Relaxed structures from a DFT study of the Σ53 (6-41)[11-2] symmetric tilt grain boundary in CsCl-type RuAl

They can include metastable forms and reference structures, such as a clean host or a free molecule. Learned potentials proposed many of the starting structures, and made any amorphous part.

One form of the boundary (58 Al and 58 Ru atoms), relaxed in r2SCAN:
116
Lattice="7.3069 0 0 -1.2178 8.8658 0 0 0 24.4601" pbc="T T T"
Ru 2.429 6.41 0.12
Al 4.876 7.266 0.284
Ru 0.015 8.084 0.5
Al 3.662 0.056 0.69
Ru 6.088 0.907 0.907
Al 1.21 1.738 1.072
Ru 3.687 2.568 1.25
Al 6.087 3.407 1.532
Ru 1.203 4.242 1.709
Al 3.624 5.068 1.94
Ru 6.052 5.928 2.134
Al 1.233 6.694 2.387
Ru 3.684 7.554 2.547
Al 6.122 8.419 2.735
Ru 2.447 0.352 2.914
Al 4.865 1.221 3.148
Ru 0.002 2.097 3.36
Al 2.456 2.82 3.357
Ru 4.769 3.753 3.815
Al -0.174 4.625 3.914
Ru 2.405 5.246 4.419
Al 4.883 6.191 4.513
Ru 0.048 7.049 4.655
Al 2.5 7.889 4.688
Ru 4.941 8.739 4.966
Al 1.23 0.795 5.092
Ru 3.544 1.755 5.411
Al 6.075 2.449 5.456
Ru 1.319 3.477 5.554
Al 4.748 0.217 6.82
Ru 6.132 4.668 6.809
Ru 3.627 6.581 6.784
Al 6.053 7.317 6.814
Ru 1.188 8.252 6.789
Al 1.207 5.688 7
Al 3.697 4.039 7.154
Ru 1.354 3.019 7.842
Al 6.064 2.308 8.138
Ru 3.455 1.63 8.287
Al 1.143 0.567 8.575
Ru 4.874 8.621 8.696
Al 2.443 7.744 8.909
Ru -0.016 6.913 8.972
Al 4.849 6.067 9.075
Ru 2.426 5.217 9.292
Al -0.032 4.441 9.543
Ru 4.82 3.634 9.772
Al 2.406 2.806 10.234
Ru -0.027 1.965 10.282
Al 4.843 1.119 10.498
Ru 2.434 0.253 10.699
Al 6.101 8.283 10.918
Ru 3.662 7.437 11.066
Al 1.212 6.6 11.221
Ru 6.073 5.756 11.425
Al 3.628 4.954 11.657
Ru 1.172 4.142 11.912
Al 6.061 3.286 12.096
Ru 3.66 2.456 12.35
Al 1.213 1.6 12.514
Ru 6.074 0.781 12.731
Al 2.427 8.81 12.92
Ru 0.001 7.959 13.137
Al 4.879 7.127 13.302
Ru 2.402 6.298 13.48
Al 0.002 5.459 13.762
Ru 4.887 4.623 13.939
Al 2.465 3.797 14.17
Ru 0.037 2.938 14.364
Al 4.856 2.172 14.617
Ru 2.405 1.312 14.777
Al -0.033 0.447 14.965
Ru 3.642 8.514 15.144
Al 1.224 7.645 15.378
Al 3.633 6.046 15.587
Ru 6.087 6.769 15.59
Ru 1.32 5.113 16.045
Al 6.263 4.241 16.144
Ru 3.684 3.62 16.649
Al 1.206 2.675 16.743
Al 3.589 0.977 16.918
Ru 6.041 1.816 16.885
Ru 1.148 0.127 17.196
Al 4.859 8.071 17.322
Ru 2.545 7.111 17.641
Al 0.014 6.416 17.686
Ru 4.77 5.389 17.784
Ru 4.901 0.614 19.019
Al 0.036 1.549 19.044
Ru 2.462 2.285 19.014
Ru -0.043 4.197 19.039
Al 1.341 8.649 19.05
Al 4.882 3.178 19.231
Al 2.392 4.827 19.384
Ru 4.735 5.847 20.072
Al 0.025 6.558 20.368
Ru 2.634 7.236 20.517
Al 4.946 8.299 20.805
Ru 1.215 0.245 20.926
Al 3.646 1.121 21.139
Ru 6.105 1.953 21.202
Al 1.24 2.799 21.305
Ru 3.663 3.649 21.522
Al 6.121 4.425 21.773
Ru 1.269 5.232 22.002
Al 3.683 6.06 22.464
Ru 6.116 6.901 22.512
Al 1.246 7.747 22.728
Ru 3.655 8.613 22.929
Al -0.012 0.583 23.148
Ru 2.427 1.428 23.296
Al 4.877 2.266 23.451
Ru 0.017 3.11 23.655
Al 2.461 3.912 23.887
Ru 4.917 4.724 24.143
Al 0.028 5.58 24.326

One form of the boundary (118 Al and 118 Ru atoms), relaxed in r2SCAN:
236
Lattice="8.5247 -8.8658 0 6.0891 8.8658 0 0 0 24.7386" pbc="T T T"
Al 1.827 -0.084 0.081
Al 9.132 -0.08 0.061
Ru 11.549 0.74 0.291
Ru 4.245 0.761 0.304
Al 7.873 -7.268 0.537
Al 6.676 1.585 0.504
Ru 1.829 2.406 0.738
Ru 9.128 2.412 0.711
Al 5.507 -5.643 0.89
Al 4.295 3.254 0.886
Ru 7.928 -4.789 1.104
Ru 6.748 4.073 1.05
Al 10.361 -3.938 1.275
Al 9.146 4.919 1.317
Ru 5.48 -3.107 1.478
Ru 4.28 5.777 1.486
Al 7.933 -2.275 1.646
Al 6.756 6.571 1.663
Ru 3.067 -1.412 1.891
Ru 10.371 -1.414 1.866
Al 12.736 -0.559 2.117
Al 5.416 -0.54 2.108
Ru 0.566 0.26 2.354
Ru 7.869 0.257 2.366
Al 3.041 1.075 2.645
Al 10.317 1.056 2.595
Ru 5.469 1.889 2.831
Ru 12.754 1.843 2.881
Al 9.148 -6.162 2.99
Al 7.906 2.718 2.979
Ru 10.375 3.536 3.144
Ru 3.091 3.592 3.137
Al 5.584 4.417 3.196
Al 6.66 -4.476 3.263
Ru 9.142 -3.606 3.522
Al 4.247 -2.741 3.65
Ru 7.958 5.273 3.599
Al 11.547 -2.675 3.665
Ru 6.618 -1.816 3.847
Al 9.129 -1.106 3.928
Ru 5.478 7.031 3.857
Al 1.864 -1.032 3.96
Ru 4.242 -0.362 4.746
Ru 11.585 -0.312 4.664
Al 6.621 0.637 4.801
Al 7.962 -8.28 4.91
Ru 1.831 1.339 5.046
Ru 7.867 -5.791 5.194
Al 10.316 -5.043 5.225
Al 4.253 2.144 5.164
Al 11.517 2.186 5.187
Ru 6.685 3.117 5.244
Al 9.119 3.67 5.222
Ru 9.094 1.089 5.265
Ru 4.25 4.74 5.268
Al 7.642 -3.323 5.368
Ru 5.304 -4.013 5.522
Al 6.469 5.642 5.548
Ru 13.112 -1.489 6.251
Ru 6.51 -1.447 6.436
Ru 1.688 -1.315 6.356
Al 9.266 -1.33 6.487
Al 4.074 -2.185 6.556
Al 11.408 -3.107 6.942
Ru 9.124 -3.873 7.061
Ru 8.193 4.99 7.067
Al 6.728 -5.001 7.268
Ru 10.354 3.121 7.313
Ru 3.048 3.2 7.289
Al 5.509 3.923 7.303
Al 9.129 -6.475 7.35
Ru 5.489 1.38 7.403
Al 7.902 2.373 7.427
Ru 12.822 1.352 7.454
Al 3.023 0.71 7.571
Al 10.361 0.736 7.871
Ru 0.507 -0.067 8.025
Ru 7.889 -0.069 8.099
Al 5.371 -0.867 8.545
Ru 10.361 -1.717 8.635
Al 12.766 -0.927 8.6
Ru 5.412 -3.38 8.701
Ru 2.904 -1.661 8.655
Al 6.611 6.254 8.712
Al 7.862 -2.571 8.805
Ru 4.261 5.412 8.968
Al 10.357 -4.318 9.23
Al 9.191 4.568 9.264
Ru 7.918 -5.141 9.365
Ru 6.742 3.749 9.378
Al 4.274 2.871 9.525
Al 11.574 2.904 9.543
Ru 1.792 2.012 9.651
Ru 9.115 2.063 9.749
Al 7.86 -7.603 10.005
Al 6.652 1.252 9.951
Ru 4.177 0.432 10.169
Ru 11.529 0.436 10.206
Al 9.102 -0.406 10.43
Al 1.759 -0.373 10.468
Ru 6.692 -1.252 10.609
Ru 5.512 7.596 10.644
Al 4.284 -2.114 10.836
Al 11.585 -2.104 10.867
Ru 9.108 -2.938 11.01
Ru 7.904 5.947 10.993
Al 6.659 -3.758 11.129
Al 5.471 5.084 11.229
Ru 3.043 4.252 11.412
Ru 10.367 4.268 11.423
Al 9.135 -5.457 11.6
Al 7.916 3.428 11.63
Ru 6.668 -6.257 11.813
Ru 5.463 2.58 11.794
Al 2.994 1.772 11.99
Al 10.318 1.759 12.017
Ru 7.899 0.911 12.241
Ru 9.105 -7.945 12.268
Al 5.482 0.08 12.431
Al 12.787 0.084 12.45
Ru 10.369 -0.761 12.673
Ru 3.065 -0.74 12.661
Al 7.938 -1.585 12.874
Al 6.741 7.268 12.906
Ru 5.486 -2.412 13.08
Ru 12.784 -2.406 13.107
Al 10.319 -3.254 13.255
Al 9.107 5.643 13.26
Ru 7.866 -4.073 13.42
Ru 6.686 4.789 13.474
Al 4.253 3.938 13.644
Al 5.468 -4.919 13.686
Ru 9.134 3.107 13.847
Ru 10.334 -5.777 13.855
Al 7.857 -6.571 14.032
Al 6.681 2.275 14.015
Ru 4.242 1.414 14.236
Ru 11.547 1.412 14.261
Al 9.198 0.54 14.477
Al 1.878 0.559 14.486
Ru 6.745 -0.257 14.735
Ru 14.048 -0.26 14.724
Al 4.297 -1.056 14.964
Al 11.573 -1.075 15.015
Ru 9.144 -1.889 15.2
Al 6.708 -2.718 15.348
Ru 1.86 -1.843 15.25
Al 5.466 6.162 15.36
Ru 11.523 -3.592 15.507
Ru 4.239 -3.536 15.514
Al 9.03 -4.417 15.566
Al 7.953 4.476 15.633
Ru 5.472 3.606 15.891
Ru 6.655 -5.273 15.968
Al 3.067 2.675 16.034
Al 10.367 2.741 16.019
Ru 9.136 -7.031 16.227
Ru 7.996 1.816 16.217
Al 12.75 1.032 16.329
Al 5.485 1.106 16.298
Ru 3.029 0.312 17.033
Ru 10.372 0.362 17.115
Al 7.993 -0.637 17.17
Al 0.563 -0.586 17.279
Ru 12.783 -1.339 17.415
Al 10.361 -2.144 17.534
Ru 10.364 -4.74 17.637
Al 5.495 -3.67 17.591
Ru 7.929 -3.117 17.613
Al 3.096 -2.186 17.556
Ru 5.52 -1.089 17.634
Al 4.298 5.043 17.594
Ru 6.747 5.791 17.563
Al 6.972 3.323 17.737
Al 8.144 -5.642 17.918
Ru 9.31 4.013 17.891
Ru 1.502 1.489 18.62
Ru 12.926 1.315 18.725
Ru 8.104 1.447 18.805
Al 5.348 1.33 18.856
Al 10.54 2.185 18.925
Al 3.206 3.107 19.312
Ru 6.421 -4.99 19.436
Ru 5.49 3.873 19.43
Al 7.886 5.001 19.637
Al 9.105 -3.923 19.673
Ru 11.566 -3.2 19.659
Ru 4.259 -3.121 19.682
Al 5.485 6.475 19.72
Al 6.712 -2.373 19.796
Ru 1.792 -1.352 19.824
Ru 9.125 -1.38 19.773
Al 11.59 -0.71 19.94
Al 4.253 -0.736 20.241
Ru 14.107 0.067 20.394
Ru 6.725 0.069 20.468
Al 9.243 0.867 20.914
Al 1.848 0.927 20.969
Ru 4.252 1.717 21.004
Ru 11.71 1.661 21.024
Al 8.003 -6.254 21.081
Ru 9.202 3.38 21.07
Al 6.752 2.571 21.175
Ru 10.353 -5.412 21.337
Al 5.422 -4.568 21.633
Al 4.257 4.318 21.6
Ru 7.871 -3.749 21.748
Ru 6.695 5.141 21.735
Al 3.04 -2.904 21.912
Al 10.34 -2.871 21.895
Ru 12.822 -2.012 22.02
Ru 5.499 -2.063 22.118
Al 7.962 -1.252 22.32
Al 6.754 7.603 22.375
Ru 10.436 -0.432 22.538
Ru 3.085 -0.436 22.575
Al 5.512 0.406 22.799
Al 12.855 0.373 22.838
Ru 9.102 -7.596 23.013
Ru 7.922 1.252 22.978
Al 3.029 2.104 23.237
Al 10.33 2.114 23.205
Ru 6.71 -5.947 23.362
Ru 5.505 2.938 23.379
Al 7.955 3.758 23.498
Al 9.143 -5.084 23.599
Ru 4.247 -4.268 23.792
Ru 11.571 -4.252 23.782
Al 6.698 -3.428 24
Al 5.479 5.457 23.97
Ru 9.151 -2.58 24.163
Ru 7.946 6.257 24.182
Al 4.296 -1.759 24.387
Al 11.62 -1.772 24.359
Ru 6.715 -0.911 24.611
Ru 5.509 7.945 24.638

One form of the boundary (58 Al and 58 Ru atoms), relaxed in r2SCAN:
116
Lattice="7.3069 0 0 -1.2178 8.8658 0 0 0 24.3517" pbc="T T T"
Ru 5.333 0.127 0.12
Al 0.453 0.961 0.301
Ru 2.855 1.799 0.587
Al 5.319 2.658 0.726
Ru 0.466 3.465 0.926
Al 2.873 4.317 1.177
Ru 5.321 5.166 1.336
Al 0.464 5.96 1.556
Ru 2.897 6.823 1.725
Al 5.289 7.676 1.958
Ru 0.424 8.485 2.136
Al 4.052 0.453 2.393
Ru 6.463 1.31 2.57
Al 1.67 2.098 2.838
Ru 4.135 2.946 2.999
Al 6.62 3.809 3.097
Ru 1.697 4.636 3.486
Al 4.084 5.484 3.553
Al 1.612 7.129 3.831
Ru -0.845 6.399 3.864
Al 0.345 0.082 4.255
Ru 3.996 7.941 4.345
Ru 2.886 0.544 4.891
Al 5.382 1.48 5.024
Ru 0.497 2.424 5.107
Al 2.977 3.043 5.158
Ru 5.397 4.037 5.226
Al 0.293 5.027 5.542
Ru 5.038 6.634 6.106
Ru 2.265 6.528 6.189
Al 0.043 7.681 6.204
Ru 1.843 4.015 7.11
Al 4.142 4.648 7.099
Al 1.882 1.426 7.248
Ru 4.306 2.173 7.274
Al 6.727 2.991 7.258
Al 3.332 8.535 7.413
Ru 6.899 0.447 7.497
Ru 0.99 7.797 8.391
Al 5.709 6.953 8.504
Ru 3.159 6.172 8.657
Ru 5.618 4.397 9.024
Al 0.751 5.231 8.95
Al 3.171 3.505 9.287
Ru 0.755 2.677 9.379
Al 5.629 1.84 9.547
Ru 3.157 0.902 9.619
Al 0.651 0.239 10.031
Ru 4.363 8.245 10.17
Al 2.017 7.328 10.639
Ru -0.442 6.588 10.658
Al 4.427 5.727 10.895
Ru 1.999 4.842 11.107
Al -0.448 4.043 11.265
Ru 4.427 3.185 11.458
Al 1.99 2.324 11.624
Ru 6.83 1.543 11.875
Al 4.391 0.699 12.039
Ru 0.756 8.739 12.296
Al 5.636 7.904 12.477
Ru 3.234 7.066 12.763
Al 0.77 6.207 12.902
Ru 5.623 5.401 13.102
Al 3.216 4.549 13.353
Ru 0.768 3.699 13.512
Al 5.626 2.906 13.732
Ru 3.192 2.043 13.901
Al 0.8 1.19 14.134
Ru 5.665 0.381 14.312
Al 2.037 8.413 14.569
Ru -0.374 7.556 14.746
Al 4.419 6.768 15.014
Ru 1.954 5.919 15.175
Al -0.53 5.057 15.273
Al 2.005 3.382 15.729
Ru 4.392 4.23 15.662
Al 4.478 1.737 16.007
Ru 6.934 2.467 16.04
Al 5.744 8.783 16.431
Ru 2.093 0.925 16.521
Ru 3.203 8.322 17.067
Al 0.707 7.386 17.199
Al 3.112 5.823 17.333
Ru 5.592 6.442 17.283
Ru 0.692 4.829 17.402
Al 5.796 3.839 17.718
Ru 1.051 2.232 18.281
Al 6.046 1.185 18.38
Ru 3.824 2.338 18.365
Al 1.947 4.217 19.275
Ru 4.246 4.851 19.285
Al -0.638 5.875 19.434
Ru 1.783 6.693 19.45
Al 4.207 7.44 19.424
Al 2.757 0.331 19.588
Ru -0.81 8.419 19.673
Ru 5.099 1.069 20.567
Al 0.38 1.912 20.68
Ru 2.93 2.694 20.832
Al 5.338 3.635 21.126
Ru 0.471 4.469 21.2
Al 2.918 5.361 21.463
Ru 5.334 6.189 21.555
Al 0.46 7.026 21.722
Ru 2.932 7.964 21.795
Al 5.438 8.627 22.207
Ru 1.726 0.621 22.346
Al 4.072 1.538 22.815
Ru 6.531 2.278 22.834
Al 1.662 3.139 23.071
Ru 4.09 4.023 23.283
Al 6.537 4.823 23.441
Ru 1.663 5.681 23.634
Al 4.1 6.542 23.799
Ru -0.741 7.323 24.051
Al 1.698 8.167 24.215

One form of the boundary (56 Al and 56 Ru atoms), relaxed in r2SCAN:
112
Lattice="7.3069 0 0 -1.2178 8.8658 0 0 0 23.7299" pbc="T T T"
Al 2.141 7.679 0.174
Ru 4.584 8.491 0.322
Al 0.905 0.457 0.591
Ru 3.327 1.315 0.769
Al 5.794 2.075 0.983
Ru 0.925 2.962 1.131
Al 3.342 3.821 1.354
Ru 5.792 4.606 1.51
Al 0.956 5.517 1.639
Ru 3.436 6.343 1.966
Al 5.915 7.048 1.95
Ru 0.876 7.991 2.492
Al 3.273 8.852 2.556
Ru 6.928 0.594 3.04
Al 2.033 1.629 3.039
Al -0.391 3.299 3.225
Ru 4.513 2.431 3.274
Ru 2.002 4.272 3.571
Al 4.591 4.9 3.736
Ru -0.097 5.736 4.103
Al 2.349 6.787 4.1
Ru 4.995 7.397 4.192
Ru 0.477 2.235 5.199
Al 2.961 2.883 5.219
Al 5.356 1.244 5.315
Ru 2.889 0.384 5.351
Al -0.765 8.651 5.791
Ru 3.796 7.678 6.184
Ru 6.213 6.089 6.314
Al 1.348 6.86 6.418
Ru 1.444 4.376 6.678
Al 3.851 5.163 6.721
Al 6.388 3.548 7.024
Ru 4.005 2.666 7.303
Al 1.549 1.847 7.479
Ru 6.366 1.017 7.606
Al 3.885 0.229 7.967
Ru 0.253 8.231 8.086
Al 5.159 7.399 8.362
Ru 2.706 6.558 8.519
Al 0.251 5.698 8.667
Ru 5.137 4.875 8.876
Al 2.675 4.047 9.061
Ru 0.279 3.209 9.271
Al 5.166 2.359 9.512
Ru 2.707 1.542 9.756
Al 0.275 0.699 9.912
Ru 3.938 8.726 10.176
Al 1.507 7.905 10.369
Ru -0.92 7.059 10.57
Al 3.944 6.209 10.754
Ru 1.486 5.404 10.95
Al 6.353 4.553 11.123
Ru 3.908 3.703 11.335
Al 1.482 2.893 11.535
Ru 6.346 2.043 11.7
Al 3.949 1.187 12.039
Ru 1.505 0.375 12.187
Al 5.184 8.408 12.456
Ru 2.762 7.551 12.634
Al 0.295 6.791 12.848
Ru 5.164 5.903 12.996
Al 2.748 5.045 13.219
Ru 0.297 4.26 13.375
Al 5.133 3.349 13.504
Al 0.174 1.818 13.815
Ru 2.653 2.523 13.831
Al 2.816 0.013 14.421
Ru 5.213 0.875 14.357
Al 4.056 7.237 14.904
Ru -0.839 8.271 14.904
Al 6.48 5.567 15.09
Ru 1.576 6.435 15.139
Ru 4.087 4.594 15.435
Al 1.498 3.966 15.601
Al 3.74 2.079 15.965
Ru 6.186 3.129 15.968
Ru 1.094 1.469 16.057
Al 3.128 5.983 17.084
Ru 5.612 6.631 17.064
Al 0.733 7.622 17.18
Ru 3.2 8.482 17.215
Al 6.855 0.215 17.656
Ru 2.293 1.188 18.049
Ru -0.123 2.777 18.179
Al 4.741 2.006 18.283
Ru 4.645 4.49 18.543
Al 2.238 3.703 18.586
Al -0.299 5.318 18.889
Ru 2.085 6.2 19.168
Al 4.54 7.018 19.344
Ru -0.277 7.849 19.471
Al 2.204 8.637 19.832
Ru 5.836 0.635 19.951
Al 0.93 1.467 20.227
Ru 3.383 2.308 20.383
Al 5.838 3.167 20.532
Ru 0.953 3.991 20.741
Al 3.414 4.819 20.926
Ru 5.81 5.657 21.136
Al 0.923 6.507 21.377
Ru 3.382 7.324 21.621
Al 5.814 8.167 21.777
Ru 2.151 0.14 22.041
Al 4.582 0.961 22.234
Ru 7.01 1.807 22.435
Al 2.145 2.657 22.619
Ru 4.603 3.462 22.815
Al -0.264 4.312 22.988
Ru 2.181 5.163 23.2
Al 4.608 5.972 23.4
Ru -0.257 6.823 23.565

One form of the boundary (58 Al and 58 Ru atoms), relaxed in r2SCAN:
116
Lattice="7.3069 0 0 -1.2178 8.8658 0 0 0 24.404" pbc="T T T"
Ru 1.719 7.756 0.1
Al 4.139 8.583 0.284
Ru 0.48 0.55 0.526
Al 2.916 1.376 0.703
Ru 5.378 2.191 0.952
Al 0.525 3.037 1.08
Ru 2.987 3.863 1.23
Al 5.365 4.731 1.512
Ru 0.485 5.588 1.689
Al 2.938 6.4 1.879
Ru 5.367 7.259 2.092
Al 0.43 8.101 2.362
Ru 4.081 0.062 2.605
Al 6.586 0.842 2.899
Ru 1.727 1.656 3.057
Al 4.183 2.527 3.194
Ru 6.643 3.367 3.307
Al 1.796 4.163 3.278
Ru 4.083 5.085 3.773
Al 6.476 5.927 3.862
Ru 1.633 6.783 4.162
Al 4.106 7.571 4.166
Ru -0.748 8.297 4.946
Al 2.934 0.437 5.179
Ru 5.37 1.209 5.332
Al 0.504 1.999 5.336
Ru 2.933 3.04 5.365
Al 5.443 3.76 5.352
Ru 0.782 4.642 5.374
Ru 2.078 6.8 6.485
Al 4.523 7.778 6.583
Al -0.598 6.117 6.805
Ru 4.271 5.238 6.926
Ru 6.79 3.454 7.362
Al 2.008 4.242 7.41
Al 4.337 2.613 7.518
Ru 1.904 1.686 7.619
Al 6.75 0.987 7.918
Ru 4.284 0.13 8.092
Al 0.724 8.119 8.35
Ru 5.603 7.342 8.674
Al 3.156 6.485 8.879
Ru 0.69 5.659 8.976
Al 5.568 4.797 9.182
Ru 3.178 3.937 9.468
Al 0.716 3.09 9.605
Ru 5.56 2.282 9.786
Al 3.121 1.439 10.012
Ru 0.696 0.588 10.182
Al 4.331 8.678 10.449
Ru 1.928 7.825 10.642
Al -0.477 6.966 10.902
Ru 4.371 6.139 11.056
Al 1.894 5.319 11.229
Ru -0.506 4.462 11.444
Al 4.381 3.616 11.678
Ru 1.923 2.791 11.858
Al 6.801 1.943 12.025
Ru 4.37 1.11 12.302
Al 1.95 0.283 12.486
Ru 5.609 8.316 12.728
Al 3.173 7.49 12.905
Ru 0.711 6.674 13.154
Al 5.564 5.829 13.282
Ru 3.103 5.003 13.432
Al 0.724 4.135 13.714
Ru 5.604 3.278 13.891
Al 3.151 2.466 14.081
Ru 0.722 1.606 14.294
Al 5.659 0.765 14.564
Ru 2.008 8.804 14.807
Al -0.497 8.024 15.101
Ru 4.362 7.21 15.259
Al 1.906 6.339 15.396
Al 4.293 4.702 15.48
Ru -0.554 5.499 15.509
Ru 2.006 3.781 15.975
Al -0.387 2.939 16.064
Al 1.983 1.295 16.368
Ru 4.456 2.083 16.364
Ru 6.837 0.569 17.148
Al 3.155 8.429 17.381
Al 5.585 6.867 17.538
Ru 0.719 7.657 17.534
Ru 5.307 4.224 17.576
Al 0.646 5.106 17.554
Ru 3.156 5.826 17.567
Ru 4.011 2.066 18.687
Al 1.566 1.088 18.785
Al 6.687 2.749 19.007
Ru 1.818 3.628 19.128
Al 4.081 4.624 19.612
Ru -0.701 5.412 19.564
Al 1.752 6.253 19.72
Ru 4.185 7.179 19.821
Al -0.661 7.879 20.12
Ru 1.805 8.736 20.294
Al 5.365 0.747 20.552
Ru 0.486 1.524 20.876
Al 2.934 2.381 21.081
Ru 5.399 3.207 21.178
Al 0.521 4.068 21.384
Ru 2.911 4.928 21.67
Al 5.373 5.776 21.807
Ru 0.529 6.584 21.988
Al 2.968 7.427 22.214
Ru 5.393 8.278 22.384
Al 1.758 0.188 22.651
Ru 4.161 1.041 22.844
Al 6.566 1.899 23.104
Ru 1.718 2.727 23.258
Al 4.195 3.546 23.431
Ru 6.595 4.404 23.646
Al 1.708 5.25 23.88
Ru 4.166 6.075 24.06
Al -0.712 6.923 24.227

The cleaved cell (58 Al and 58 Ru atoms, net moment 6.1 μB), relaxed in r2SCAN:
116
Lattice="7.3069 0 0 -1.2178 8.8658 0 0 0 37.4601" pbc="T T F"
Al 3.481 8.829 6.972
Al 5.913 7.178 7.231
Ru 1.065 7.978 7.22
Ru 3.545 6.422 7.434
Al 1.179 5.477 7.643
Ru 6.051 4.769 7.822
Al 3.631 3.948 8.066
Ru 1.204 3.092 8.245
Al 6.041 2.3 8.467
Ru 3.593 1.456 8.555
Al 1.198 0.679 8.917
Ru 4.911 8.665 8.997
Al 2.499 7.796 9.341
Ru 0.021 6.999 9.396
Al 4.849 6.12 9.659
Ru 2.407 5.284 9.904
Al -0.027 4.458 10.064
Ru 4.847 3.625 10.292
Al 2.418 2.786 10.498
Ru -0.032 1.967 10.698
Al 4.846 1.123 10.851
Ru 2.427 0.276 11.099
Al 6.083 8.322 11.307
Ru 3.654 7.476 11.521
Al 1.194 6.648 11.7
Ru 6.09 5.811 11.9
Al 3.658 4.96 12.129
Ru 1.207 4.134 12.336
Al 6.078 3.308 12.541
Ru 3.648 2.456 12.74
Al 1.209 1.62 12.921
Ru 6.063 0.806 13.138
Al 2.41 8.835 13.349
Ru -0.011 7.992 13.558
Al 4.876 7.156 13.748
Ru 2.407 6.317 13.917
Al 0.016 5.471 14.195
Ru 4.895 4.636 14.38
Al 2.474 3.808 14.599
Ru 0.038 2.946 14.801
Al 4.845 2.183 15.027
Ru 2.395 1.331 15.205
Al -0.043 0.461 15.391
Ru 3.632 8.534 15.573
Al 1.215 7.662 15.799
Al 3.634 6.06 16.019
Ru 6.087 6.787 16.019
Ru 1.32 5.13 16.472
Al 6.266 4.261 16.583
Ru 3.69 3.632 17.08
Al 1.207 2.695 17.181
Al 3.582 0.997 17.348
Ru 6.031 1.832 17.308
Ru 1.144 0.142 17.627
Al 4.856 8.086 17.748
Al 0.009 6.433 18.115
Ru 2.539 7.126 18.064
Ru 4.762 5.408 18.219
Ru 4.904 0.627 19.446
Ru 2.462 2.299 19.445
Al 0.036 1.565 19.468
Ru -0.04 4.208 19.459
Al 1.344 8.664 19.474
Al 4.884 3.192 19.653
Al 2.395 4.846 19.811
Ru 4.75 5.846 20.507
Al 0.032 6.568 20.799
Ru 2.638 7.251 20.938
Al 4.945 8.306 21.233
Ru 1.217 0.255 21.347
Al 3.649 1.128 21.569
Ru 6.107 1.964 21.626
Al 1.244 2.807 21.737
Ru 3.671 3.661 21.945
Al 6.13 4.434 22.208
Ru 1.275 5.244 22.432
Al 3.688 6.074 22.891
Ru 6.119 6.917 22.943
Al 1.251 7.76 23.155
Ru 3.665 8.625 23.363
Al 0.002 0.599 23.563
Ru 2.439 1.44 23.724
Al 4.88 2.287 23.874
Ru 0.026 3.123 24.093
Al 2.472 3.924 24.309
Ru 4.923 4.736 24.575
Al 0.029 5.601 24.749
Ru 2.437 6.42 25.009
Al 4.885 7.265 25.197
Ru 0.01 8.103 25.393
Al 3.653 0.068 25.577
Ru 6.097 0.921 25.779
Al 1.225 1.751 25.95
Ru 3.687 2.575 26.137
Al 6.093 3.417 26.425
Ru 1.212 4.269 26.583
Al 3.66 5.077 26.825
Ru 6.083 5.912 27.032
Al 1.212 6.75 27.258
Ru 3.647 7.582 27.425
Al 6.084 8.428 27.636
Ru 2.454 0.397 27.816
Al 4.912 1.216 27.985
Ru 0.038 2.088 28.206
Al 2.442 2.885 28.245
Ru 4.804 3.712 28.776
Al -0.058 4.574 28.847
Ru 2.378 5.31 29.14
Al 4.829 6.253 29.251
Ru -0.019 7.087 29.475
Al 2.419 7.902 29.633
Ru 4.836 8.777 29.88
Al 1.2 0.685 29.997
Ru 3.654 1.685 30.158
Al 6.242 2.371 30.4
Ru 1.494 3.2 30.488
